Relaxed crystal structures

Ca2ZnWO6 (P21/c), relaxed in r2SCAN+rVV10:
{"group": "P2_1/n", "cell": {"a": 5.389, "b": 5.578, "c": 7.674, "beta": 90.35}, "sites": [["Ca", "4e", 0.9866, 0.0559, 0.2525], ["Zn", "2b", 0.5, 0, 0], ["W", "2c", 0, 0.5, 0], ["O", "4e", 0.0943, 0.4695, 0.2402], ["O", "4e", 0.7115, 0.3091, 0.0456], ["O", "4e", 0.1865, 0.2154, 0.948]]}

ZnZr(BO3)2 (R-3), relaxed in r2SCAN+rVV10:
{"group": "R-3", "cell": {"a": 4.755, "c": 15.066}, "sites": [["Zn", "3a", 0, 0, 0], ["Zr", "3b", 0, 0, 0.5], ["B", "6c", 0, 0, 0.2522], ["O", "18f", 0.2877, 0.9963, 0.2503]]}

ZnHf(BO3)2 (P312), no spin, relaxed in r2SCAN+rVV10:
{"group": "P312", "cell": {"a": 4.712, "c": 5.151}, "sites": [["Zn", "1c", "1/3", "2/3", 0], ["Hf", "1f", "2/3", "1/3", 0.5], ["B", "2g", 0, 0, 0.2479], ["O", "6l", 0.2948, 0.0063, 0.252]]}

K2Zn2O(SO4)2 (I4), relaxed in r2SCAN+rVV10:
{"group": "I4", "cell": {"a": 13.539, "c": 5.057}, "sites": [["K", "8c", 0.8291, 0.1398, 0], ["Zn", "8c", 0.6062, 0.022, -0.0118], ["S", "8c", 0.5485, 0.2395, 0.0146], ["O", "4b", 0.5, 0, 0.2294], ["O", "8c", 0.633, 0.1717, -0.0493], ["O", "8c", 0.462, 0.2107, 0.8558], ["O", "8c", 0.5249, 0.2291, 0.3063], ["O", "8c", 0.5794, 0.3413, -0.0293]]}

Mg2Zn2Nb2O9 (P-3c1), relaxed in r2SCAN+rVV10:
{"group": "P-3c1", "cell": {"a": 5.158, "c": 14.058}, "sites": [["Nb", "4c", 0, 0, 0.3613], ["Mg", "4d", "1/3", "2/3", 0.0114], ["Zn", "4d", "1/3", "2/3", 0.2966], ["O", "6f", 0.2864, 0, 0.25], ["O", "12g", 0.3416, 0.3211, 0.0831]]}

Mg2Zn2Nb2O9 (P-3c1), no spin, relaxed in r2SCAN+rVV10:
{"group": "P-3c1", "cell": {"a": 5.156, "c": 13.965}, "sites": [["Nb", "4c", 0, 0, 0.3575], ["Zn", "4d", "1/3", "2/3", 0.0212], ["Mg", "4d", "1/3", "2/3", 0.3097], ["O", "6f", 0.2901, 0, 0.25], ["O", "12g", 0.3474, 0.3191, 0.0853]]}

Mg2Zn2Ta2O9 (P-3c1), relaxed in r2SCAN+rVV10:
{"group": "P-3c1", "cell": {"a": 5.155, "c": 13.989}, "sites": [["Ta", "4c", 0, 0, 0.3569], ["Zn", "4d", "1/3", "2/3", 0.0211], ["Mg", "4d", "1/3", "2/3", 0.3107], ["O", "6f", 0.2891, 0, 0.25], ["O", "12g", 0.3471, 0.3187, 0.0854]]}

Mg2Zn2Ta2O9 (P3c1), relaxed in r2SCAN+rVV10:
{"group": "P3c1", "cell": {"a": 5.151, "c": 14.04}, "sites": [["Ta", "2a", 0, 0, 0.358], ["Ta", "2a", 0, 0, 0.1409], ["Zn", "2b", "1/3", "2/3", 0.2956], ["Mg", "2b", "1/3", "2/3", 0.0124], ["Zn", "2c", "2/3", "1/3", 0.4791], ["Mg", "2c", "2/3", "1/3", 0.1868], ["O", "6d", 0.2912, 0.007, 0.2495], ["O", "6d", 0.346, 0.3228, 0.0855], ["O", "6d", 0.657, 0.6834, 0.9168]]}

Mg2Zn2Ta2O9 (P-3), no spin, relaxed in r2SCAN+rVV10:
{"group": "P-3", "cell": {"a": 5.152, "c": 14.031}, "sites": [["Ta", "2c", 0, 0, 0.3597], ["Ta", "2c", 0, 0, 0.1428], ["Zn", "2d", "1/3", "2/3", 0.0206], ["Mg", "2d", "1/3", "2/3", 0.5123], ["Zn", "2d", "1/3", "2/3", 0.2995], ["Mg", "2d", "1/3", "2/3", 0.8114], ["O", "6g", 0.2901, 0.0047, 0.2492], ["O", "6g", 0.3472, 0.3197, 0.0853], ["O", "6g", 0.3197, 0.3423, 0.4167]]}

Mg5Zn3Ta4O18 (P3), relaxed in r2SCAN+rVV10:
{"group": "P3", "cell": {"a": 5.151, "c": 14.01}, "sites": [["Ta", "1a", 0, 0, 0.3597], ["Ta", "1a", 0, 0, 0.1424], ["Ta", "1a", 0, 0, 0.6421], ["Ta", "1a", 0, 0, 0.8562], ["Zn", "1b", "1/3", "2/3", 0.0196], ["Mg", "1b", "1/3", "2/3", 0.5138], ["Zn", "1b", "1/3", "2/3", 0.299], ["Mg", "1b", "1/3", "2/3", 0.8101], ["Zn", "1c", "2/3", "1/3", 0.9781], ["Mg", "1c", "2/3", "1/3", 0.4851], ["Mg", "1c", "2/3", "1/3", 0.6908], ["Mg", "1c", "2/3", "1/3", 0.1881], ["O", "3d", 0.2906, 0.0054, 0.2496], ["O", "3d", 0.3473, 0.32, 0.0854], ["O", "3d", 0.3185, 0.3424, 0.4175], ["O", "3d", 0.7112, 0.0001, 0.7502], ["O", "3d", 0.653, 0.6812, 0.9146], ["O", "3d", 0.6804, 0.6528, 0.5852]]}

Mg5Zn3Ta4O18 (P3), no spin, relaxed in r2SCAN+rVV10:
{"group": "P3", "cell": {"a": 5.152, "c": 13.992}, "sites": [["Ta", "1a", 0, 0, 0.357], ["Ta", "1a", 0, 0, 0.1432], ["Ta", "1a", 0, 0, 0.6425], ["Ta", "1a", 0, 0, 0.8567], ["Zn", "1b", "1/3", "2/3", 0.0213], ["Zn", "1b", "1/3", "2/3", 0.5197], ["Mg", "1b", "1/3", "2/3", 0.3109], ["Mg", "1b", "1/3", "2/3", 0.8107], ["Zn", "1c", "2/3", "1/3", 0.9793], ["Mg", "1c", "2/3", "1/3", 0.4828], ["Mg", "1c", "2/3", "1/3", 0.6908], ["Mg", "1c", "2/3", "1/3", 0.1893], ["O", "3d", 0.289, -0.0005, 0.2495], ["O", "3d", 0.3471, 0.3186, 0.0849], ["O", "3d", 0.32, 0.3459, 0.4145], ["O", "3d", 0.7105, -0.001, 0.7494], ["O", "3d", 0.6529, 0.6809, 0.914], ["O", "3d", 0.6828, 0.6516, 0.5845]]}
